Relaxed structures from a DFT study of the reaction H2(g) + C2H5* → H* + C2H6(g) (exchange with a surface group; the molecule's H atom bonds to the surface group's C atom, and the rest of the molecule stays on the surface) at a surface Ga atom on otherwise clean GaN(11-20)

They can include metastable forms and reference structures, such as a clean host or a free molecule. Learned potentials proposed many of the starting structures, and made any amorphous part.

A slab (C2Ga40H22N40), relaxed in r2SCAN+rVV10 with the first 32 atoms held:
104
Lattice="11.0051 0 0 0 10.3482 0 0 0 25" pbc="T T F"
H 3.844 2.071 6
H 9.347 2.071 6
H 1.658 4.658 6
H 7.161 4.658 6
H 3.844 7.245 6
H 9.347 7.245 6
H 1.658 9.832 6
H 7.161 9.832 6
H 1.394 2.281 6.458
H 6.897 2.281 6.458
H 4.109 4.868 6.458
H 9.611 4.868 6.458
H 1.394 7.455 6.458
H 6.897 7.455 6.458
H 4.109 10.042 6.458
H 9.611 10.042 6.458
Ga 0.917 0 7.284
Ga 6.42 0 7.284
N 0.917 1.949 7.284
N 6.42 1.949 7.284
Ga 4.585 2.587 7.284
Ga 10.088 2.587 7.284
N 4.585 4.536 7.284
N 10.088 4.536 7.284
Ga 0.917 5.174 7.284
Ga 6.42 5.174 7.284
N 0.917 7.123 7.284
N 6.42 7.123 7.284
Ga 4.585 7.761 7.284
Ga 10.088 7.761 7.284
N 4.585 9.71 7.284
N 10.088 9.71 7.284
Ga 3.646 0.026 8.867
Ga 9.147 0.026 8.869
N 3.686 1.973 8.89
N 9.189 1.972 8.89
Ga 1.855 2.616 8.869
Ga 7.358 2.621 8.871
N 1.819 4.561 8.892
N 7.308 4.565 8.904
Ga 3.652 5.201 8.872
Ga 9.14 5.199 8.869
N 3.685 7.145 8.89
N 9.189 7.145 8.889
Ga 1.853 7.787 8.87
Ga 7.357 7.784 8.87
N 1.816 9.734 8.89
N 7.318 9.732 8.887
Ga 4.61 2.611 10.446
N 6.434 7.154 10.447
Ga 0.899 0.029 10.455
Ga 6.413 0.027 10.457
N 0.934 1.981 10.456
N 6.443 1.979 10.459
Ga 10.098 2.615 10.458
N 4.577 4.561 10.47
N 10.067 4.565 10.454
Ga 0.897 5.204 10.454
Ga 6.42 5.207 10.513
N 0.928 7.154 10.456
Ga 4.604 7.793 10.452
Ga 10.092 7.786 10.462
N 4.569 9.744 10.452
N 10.07 9.738 10.454
Ga 3.65 0.016 12.09
Ga 9.152 0.014 12.097
N 3.669 1.974 12.059
N 9.176 1.96 12.07
Ga 1.848 2.614 12.093
Ga 7.364 2.627 12.101
N 1.848 4.561 12.066
N 7.304 4.561 12.111
Ga 3.663 5.223 12.052
Ga 9.128 5.182 12.095
N 3.657 7.148 12.059
N 9.167 7.133 12.071
Ga 1.842 7.789 12.095
Ga 7.334 7.758 12.107
N 1.83 9.733 12.063
N 7.341 9.716 12.056
Ga 0.739 0.145 13.442
Ga 6.245 0.111 13.428
Ga 4.779 2.667 13.428
Ga 10.276 2.725 13.439
Ga 0.723 5.329 13.416
Ga 4.786 7.906 13.416
Ga 10.254 7.903 13.449
N 6.437 1.927 13.636
N 4.601 4.538 13.625
N 10.084 4.532 13.624
N 0.928 7.134 13.649
N 6.415 7.129 13.628
N 4.56 9.719 13.64
N 10.076 9.717 13.648
N 0.946 1.957 13.652
Ga 6.533 5.253 13.834
H 4.106 4.797 14.478
H 7.82 3.717 15.413
C 7.256 4.641 15.561
H 9.01 5.907 15.655
H 6.402 4.371 16.195
C 8.11 5.707 16.245
H 7.569 6.649 16.354
H 8.441 5.392 17.239

A slab (C2Ga40H24N40), relaxed in r2SCAN+rVV10 with the first 32 atoms held:
106
Lattice="11.0051 0 0 0 10.3482 0 0 0 25" pbc="T T F"
H 3.844 2.071 6
H 9.347 2.071 6
H 1.658 4.658 6
H 7.161 4.658 6
H 3.844 7.245 6
H 9.347 7.245 6
H 1.658 9.832 6
H 7.161 9.832 6
H 1.394 2.281 6.458
H 6.897 2.281 6.458
H 4.109 4.868 6.458
H 9.611 4.868 6.458
H 1.394 7.455 6.458
H 6.897 7.455 6.458
H 4.109 10.042 6.458
H 9.611 10.042 6.458
Ga 0.917 0 7.284
Ga 6.42 0 7.284
N 0.917 1.949 7.284
N 6.42 1.949 7.284
Ga 4.585 2.587 7.284
Ga 10.088 2.587 7.284
N 4.585 4.536 7.284
N 10.088 4.536 7.284
Ga 0.917 5.174 7.284
Ga 6.42 5.174 7.284
N 0.917 7.123 7.284
N 6.42 7.123 7.284
Ga 4.585 7.761 7.284
Ga 10.088 7.761 7.284
N 4.585 9.71 7.284
N 10.088 9.71 7.284
Ga 3.647 0.026 8.867
Ga 9.147 0.026 8.869
N 3.686 1.973 8.889
N 9.189 1.972 8.89
Ga 1.855 2.616 8.868
Ga 7.358 2.621 8.871
N 1.82 4.561 8.892
N 7.308 4.565 8.903
Ga 3.653 5.202 8.872
Ga 9.14 5.199 8.869
N 3.686 7.146 8.891
N 9.188 7.145 8.889
Ga 1.855 7.788 8.87
Ga 7.357 7.784 8.871
N 1.816 9.734 8.89
N 7.319 9.732 8.887
Ga 4.61 2.611 10.447
N 6.435 7.154 10.45
Ga 0.899 0.029 10.454
Ga 6.413 0.026 10.457
N 0.934 1.982 10.456
N 6.443 1.978 10.458
Ga 10.098 2.615 10.458
N 4.576 4.561 10.47
N 10.067 4.565 10.455
Ga 0.897 5.205 10.453
Ga 6.419 5.207 10.512
N 0.928 7.155 10.456
Ga 4.604 7.793 10.455
Ga 10.091 7.787 10.46
N 4.569 9.744 10.452
N 10.07 9.74 10.455
Ga 3.652 0.015 12.092
Ga 9.151 0.015 12.098
N 3.668 1.973 12.059
N 9.176 1.961 12.072
Ga 1.848 2.615 12.092
Ga 7.363 2.626 12.1
N 1.846 4.562 12.066
N 7.306 4.56 12.107
Ga 3.662 5.224 12.051
Ga 9.128 5.184 12.094
N 3.659 7.149 12.06
N 9.168 7.134 12.069
Ga 1.845 7.789 12.091
Ga 7.331 7.756 12.112
N 1.83 9.734 12.063
N 7.342 9.714 12.056
Ga 6.239 0.108 13.424
Ga 0.738 0.15 13.44
Ga 4.778 2.667 13.427
Ga 10.272 2.731 13.442
Ga 0.72 5.329 13.414
Ga 4.778 7.897 13.436
Ga 10.259 7.905 13.441
N 6.434 1.922 13.632
N 4.599 4.538 13.621
N 10.077 4.54 13.633
N 6.416 7.126 13.637
N 4.557 9.717 13.642
N 10.078 9.718 13.648
N 0.943 1.962 13.651
N 0.933 7.135 13.652
Ga 6.536 5.249 13.828
H 4.107 4.795 14.476
H 3.026 7.144 15.175
H 7.704 3.603 15.391
C 7.226 4.572 15.543
H 3.683 7.073 15.539
H 8.005 5.267 15.869
H 5.384 3.705 16.332
C 6.129 4.462 16.601
H 5.599 5.409 16.742
H 6.525 4.172 17.579

A slab (C2Ga40H24N40), relaxed in r2SCAN+rVV10 with the first 32 atoms held:
106
Lattice="11.0051 0 0 0 10.3482 0 0 0 25" pbc="T T F"
H 3.844 2.071 6
H 9.347 2.071 6
H 1.658 4.658 6
H 7.161 4.658 6
H 3.844 7.245 6
H 9.347 7.245 6
H 1.658 9.832 6
H 7.161 9.832 6
H 1.394 2.281 6.458
H 6.897 2.281 6.458
H 4.109 4.868 6.458
H 9.611 4.868 6.458
H 1.394 7.455 6.458
H 6.897 7.455 6.458
H 4.109 10.042 6.458
H 9.611 10.042 6.458
Ga 0.917 0 7.284
Ga 6.42 0 7.284
N 0.917 1.949 7.284
N 6.42 1.949 7.284
Ga 4.585 2.587 7.284
Ga 10.088 2.587 7.284
N 4.585 4.536 7.284
N 10.088 4.536 7.284
Ga 0.917 5.174 7.284
Ga 6.42 5.174 7.284
N 0.917 7.123 7.284
N 6.42 7.123 7.284
Ga 4.585 7.761 7.284
Ga 10.088 7.761 7.284
N 4.585 9.71 7.284
N 10.088 9.71 7.284
Ga 3.647 0.026 8.868
Ga 9.147 0.026 8.869
N 3.686 1.973 8.89
N 9.189 1.972 8.89
Ga 1.855 2.615 8.869
Ga 7.358 2.621 8.871
N 1.82 4.561 8.892
N 7.308 4.565 8.903
Ga 3.653 5.202 8.872
Ga 9.14 5.199 8.869
N 3.686 7.146 8.891
N 9.188 7.145 8.888
Ga 1.855 7.787 8.87
Ga 7.356 7.784 8.871
N 1.816 9.734 8.89
N 7.319 9.732 8.887
Ga 4.61 2.611 10.447
N 6.435 7.153 10.449
Ga 0.899 0.029 10.454
Ga 6.413 0.027 10.456
N 0.934 1.981 10.456
N 6.443 1.979 10.458
Ga 10.098 2.615 10.458
N 4.576 4.561 10.47
N 10.067 4.564 10.455
Ga 0.897 5.205 10.453
Ga 6.419 5.206 10.512
N 0.928 7.154 10.455
Ga 4.605 7.792 10.455
Ga 10.091 7.787 10.46
N 4.569 9.744 10.452
N 10.07 9.739 10.454
Ga 3.651 0.015 12.092
Ga 9.15 0.015 12.097
N 3.668 1.973 12.059
N 9.176 1.961 12.071
Ga 1.848 2.615 12.092
Ga 7.363 2.627 12.101
N 1.846 4.562 12.066
N 7.306 4.561 12.109
Ga 3.662 5.223 12.052
Ga 9.129 5.183 12.095
N 3.659 7.148 12.06
N 9.168 7.134 12.069
Ga 1.845 7.789 12.091
Ga 7.332 7.757 12.11
N 1.83 9.733 12.062
N 7.342 9.714 12.054
Ga 0.738 0.15 13.439
Ga 6.238 0.105 13.423
Ga 4.778 2.666 13.427
Ga 10.271 2.731 13.442
Ga 0.719 5.327 13.414
Ga 4.777 7.898 13.435
Ga 10.26 7.905 13.439
N 6.434 1.919 13.63
N 4.601 4.538 13.622
N 10.076 4.54 13.634
N 6.417 7.132 13.635
N 4.555 9.717 13.644
N 10.078 9.717 13.646
N 0.942 1.961 13.65
N 0.933 7.133 13.651
Ga 6.536 5.255 13.827
H 4.11 4.798 14.476
H 3.068 7.115 15.189
H 7.457 3.565 15.503
C 7.221 4.63 15.56
H 3.718 7.039 15.561
H 8.159 5.158 15.743
H 5.286 4.352 16.55
C 6.219 4.912 16.68
H 5.96 5.976 16.726
H 6.609 4.637 17.664

A slab (Ga40H18N40), relaxed in r2SCAN+rVV10 with the first 32 atoms held:
98
Lattice="11.0051 0 0 0 10.3482 0 0 0 25" pbc="T T F"
H 3.844 2.071 6
H 9.347 2.071 6
H 1.658 4.658 6
H 7.161 4.658 6
H 3.844 7.245 6
H 9.347 7.245 6
H 1.658 9.832 6
H 7.161 9.832 6
H 1.394 2.281 6.458
H 6.897 2.281 6.458
H 4.109 4.868 6.458
H 9.611 4.868 6.458
H 1.394 7.455 6.458
H 6.897 7.455 6.458
H 4.109 10.042 6.458
H 9.611 10.042 6.458
Ga 0.917 0 7.284
Ga 6.42 0 7.284
N 0.917 1.949 7.284
N 6.42 1.949 7.284
Ga 4.585 2.587 7.284
Ga 10.088 2.587 7.284
N 4.585 4.536 7.284
N 10.088 4.536 7.284
Ga 0.917 5.174 7.284
Ga 6.42 5.174 7.284
N 0.917 7.123 7.284
N 6.42 7.123 7.284
Ga 4.585 7.761 7.284
Ga 10.088 7.761 7.284
N 4.585 9.71 7.284
N 10.088 9.71 7.284
Ga 3.647 0.02 8.871
Ga 9.151 0.025 8.869
N 3.685 1.971 8.889
N 9.189 1.972 8.889
Ga 1.855 2.613 8.87
Ga 7.359 2.612 8.868
N 1.816 4.559 8.896
N 7.316 4.557 8.891
Ga 3.646 5.211 8.868
Ga 9.147 5.205 8.866
N 9.185 7.147 8.887
N 3.694 7.151 8.9
Ga 1.86 7.785 8.874
Ga 7.353 7.79 8.871
N 1.816 9.733 8.889
N 7.32 9.735 8.887
Ga 6.404 5.216 10.447
N 6.431 7.155 10.45
Ga 0.909 0.022 10.461
Ga 6.404 0.024 10.454
N 0.935 1.979 10.457
N 6.436 1.979 10.455
Ga 4.599 2.606 10.451
Ga 10.101 2.614 10.455
N 4.569 4.559 10.473
N 10.063 4.566 10.457
Ga 0.894 5.209 10.459
N 0.928 7.154 10.457
Ga 4.593 7.794 10.509
Ga 10.094 7.789 10.46
N 4.569 9.745 10.452
N 10.075 9.741 10.453
Ga 3.618 5.252 12.032
Ga 9.157 0.02 12.091
N 3.663 1.96 12.062
N 9.174 1.967 12.063
Ga 1.844 2.602 12.098
Ga 7.356 2.593 12.094
N 7.31 4.54 12.064
N 1.83 4.551 12.084
Ga 9.139 5.201 12.091
N 9.145 7.143 12.059
N 3.678 7.158 12.09
Ga 1.861 7.778 12.108
Ga 7.312 7.796 12.107
N 1.834 9.727 12.07
N 7.345 9.736 12.051
Ga 3.67 10.325 12.116
Ga 0.742 0.139 13.447
Ga 6.235 0.093 13.434
Ga 4.771 2.61 13.436
Ga 10.265 2.726 13.442
Ga 0.701 5.33 13.435
Ga 6.318 5.393 13.43
Ga 10.24 7.913 13.431
N 4.611 4.504 13.627
N 10.049 4.535 13.641
N 0.897 7.131 13.634
N 6.396 7.177 13.636
N 10.071 9.725 13.645
N 6.454 1.93 13.653
N 0.933 1.956 13.653
N 4.574 9.718 13.657
Ga 4.576 7.823 13.824
H 4.146 4.863 14.461
H 3.83 7.138 15.014
